Relaxed surfaces of PRu2Si3Ir2 (P21/c)

Miller indices refer to the conventional cell with roughly a = 12.7 Å, b = 5.5 Å, c = 7.0 Å, beta = 117.0°. A slab's termination, or an adsorbate's site, needn't be the most stable one. Unless it was free, the lattice is the bulk crystal's, which may come from another functional.

A (100) slab (8 Ir, 4 P, 8 Ru and 12 Si atoms), relaxed in r2SCAN:
32
Lattice="5.6143 0 0 0 7.0548 0 0 0 24.3362" pbc="T T F"
Si 4.593 0.359 7.413
Si 3.828 3.887 7.413
Ir 2.786 1.829 8.023
Ir 0.022 5.357 8.023
Ir 5.545 2.377 8.245
Ir 2.877 5.905 8.245
Si 1.07 0.339 8.817
Si 1.737 3.867 8.817
Si 3.864 2.486 10.003
Si 4.558 6.014 10.003
Ru 2.749 0.425 10.797
Ru 0.058 3.953 10.797
Ru 5.571 0.942 10.987
Ru 2.85 4.469 10.987
P 1.73 2.459 11.615
P 1.077 5.986 11.615
P 3.884 1.161 12.721
P 4.537 4.689 12.721
Ru 0.043 2.679 13.349
Ru 2.764 6.206 13.349
Ru 2.866 3.195 13.539
Ru 5.556 6.722 13.539
Si 1.751 1.134 14.333
Si 1.056 4.662 14.333
Si 4.544 3.281 15.519
Si 3.877 6.809 15.519
Ir 0.07 1.243 16.092
Ir 2.737 4.77 16.092
Ir 2.829 1.791 16.313
Ir 5.593 5.318 16.313
Si 1.021 3.261 16.923
Si 1.786 6.788 16.923

A (20-1) slab (16 Ir, 8 P, 16 Ru and 24 Si atoms), relaxed in r2SCAN:
64
Lattice="5.6143 0 0 0 14.1206 0 0 0 24.3908" pbc="T T F"
Si 3.842 6.995 7.383
P 3.855 14.043 7.402
Si 4.565 3.416 7.463
Si 4.608 10.533 7.474
Ru 2.792 1.916 8.045
Ir 0.018 5.499 7.994
Ir 2.8 9.054 8.025
Ru 0.02 12.633 8.128
Ir 2.878 4.965 8.23
Ru 5.538 1.379 8.307
Ir 5.552 8.5 8.274
Ru 2.905 12.102 8.318
Si 1.074 3.451 8.746
Si 1.738 7.001 8.786
Si 1.097 10.558 8.804
P 1.724 14.065 8.865
Si 3.86 1.275 10.011
Si 4.567 4.877 9.979
Si 3.842 8.426 10.018
P 4.525 11.904 9.992
Ir 2.772 3.351 10.736
Ru 0.057 13.892 10.731
Ir 0.024 6.915 10.784
Ru 2.752 10.482 10.792
Ir 5.588 2.852 10.929
Ru 2.84 13.386 10.926
Ir 2.825 6.416 10.969
Ru 5.552 9.96 10.974
Si 1.756 1.316 11.621
Si 1.746 8.459 11.646
Si 1.046 4.884 11.65
P 1.07 11.926 11.686
Si 3.853 2.593 12.741
P 3.877 9.671 12.705
Si 4.553 13.138 12.745
Si 4.564 6.161 12.77
Ir 0.017 1.061 13.421
Ru 2.745 11.638 13.417
Ir 2.78 4.625 13.461
Ru 0.033 8.211 13.465
Ir 2.831 0.562 13.606
Ru 5.559 11.115 13.599
Ir 5.579 4.126 13.655
Ru 2.865 7.706 13.66
Si 1.759 2.6 14.412
Si 1.053 6.202 14.379
P 1.718 9.694 14.399
Si 1.035 13.172 14.372
P 4.531 7.532 15.525
Si 4.545 0.476 15.605
Si 3.881 4.026 15.645
Si 3.904 11.04 15.587
Ru 2.731 6.098 16.084
Ru 0.098 9.496 16.073
Ir 2.744 13.098 16.116
Ir 0.071 2.512 16.16
Ru 5.599 5.561 16.346
Ru 2.828 8.965 16.263
Ir 2.826 1.978 16.397
Ir 5.607 12.544 16.366
Si 1.758 4.061 16.928
Si 1.801 11.065 16.917
Si 1.035 0.482 17.008
P 1.048 7.555 16.989

A (30-1) slab (24 Ir, 12 P, 24 Ru and 36 Si atoms), relaxed in r2SCAN:
96
Lattice="5.6143 0 0 0 19.3454 0 0 0 27.9308" pbc="T T F"
Si 4.58 16.117 7.281
Ir 2.772 14.609 7.618
Ir 5.59 14.046 7.693
Si 1.788 12.478 7.849
P 3.847 0.166 8.277
Ru 2.917 17.397 8.646
Ru 0.012 17.938 8.618
Si 1.075 15.811 8.701
Si 3.891 13.254 9.105
Si 4.565 3.477 9.345
Ru 2.788 1.88 9.493
Ir 0.084 11.698 9.465
Ru 5.535 1.284 9.582
Ir 2.84 11.163 9.601
P 1.724 19.099 9.709
Si 1.023 9.584 9.864
P 4.528 16.673 10.167
Si 3.831 6.902 10.254
Ir 2.869 4.741 10.521
Ir 0.016 5.311 10.476
Ru 2.766 15.048 10.492
Si 1.067 3.134 10.59
Ru 5.565 14.53 10.597
Si 1.747 12.858 10.804
Si 4.563 10.398 11.11
Si 3.857 0.668 11.172
Ir 2.795 8.751 11.349
Ru 0.051 18.369 11.431
Ir 5.596 8.156 11.45
Ru 2.834 17.822 11.481
Si 1.749 6.515 11.674
P 1.076 16.205 11.79
P 3.879 13.751 12.131
Si 4.552 4.123 12.17
Ir 5.59 1.923 12.506
Ir 2.774 2.448 12.463
Ru 0.035 12.147 12.486
Ru 2.848 11.588 12.605
Si 1.765 0.239 12.736
Si 1.039 9.934 12.783
Si 4.556 17.081 13.149
Si 3.825 7.538 13.188
Ru 5.57 14.885 13.443
Ru 2.754 15.467 13.353
Ir 0.012 5.887 13.468
Ir 2.819 5.32 13.56
Si 1.041 3.676 13.762
P 1.736 13.31 13.786
P 4.544 10.867 14.145
Si 3.848 1.155 14.169
Ir 0.012 18.857 14.371
Ru 2.763 9.292 14.488
Ir 2.819 18.29 14.463
Ru 5.561 8.709 14.577
Si 1.018 16.639 14.743
Si 1.748 7.096 14.782
Si 3.846 14.243 15.148
Si 4.573 4.593 15.195
Ru 0.041 12.588 15.325
Ir 2.783 2.909 15.424
Ru 2.842 12.03 15.444
Ir 5.581 2.383 15.468
Si 1.745 0.708 15.761
P 1.072 10.426 15.8
P 3.883 7.972 16.141
Si 4.556 17.661 16.257
Ru 0.027 6.355 16.449
Ru 2.858 5.807 16.5
Ir 2.789 16.021 16.48
Ir 5.602 15.425 16.582
Si 1.05 4.164 16.758
Si 1.756 13.779 16.821
Si 4.554 11.319 17.127
Si 3.874 1.698 17.34
Ru 2.758 9.646 17.334
Ir 0.062 0.091 17.41
Ru 5.573 9.129 17.439
Ir 2.824 18.866 17.455
Si 1.024 17.275 17.676
P 1.721 7.504 17.764
Si 3.83 14.593 18.067
P 4.531 5.078 18.222
Ru 2.728 3.547 18.349
Ir 0.032 13.014 18.329
Ru 5.596 2.952 18.438
Ir 2.891 12.479 18.465
Si 1.758 1.355 18.586
Si 1.084 10.923 18.826
Si 3.882 8.366 19.23
Ru 2.819 6.239 19.312
Ru 0.11 6.78 19.285
P 1.04 4.666 19.653
Si 4.596 11.699 20.081
Ir 2.783 10.131 20.238
Ir 5.579 9.568 20.312
Si 1.773 8.06 20.65
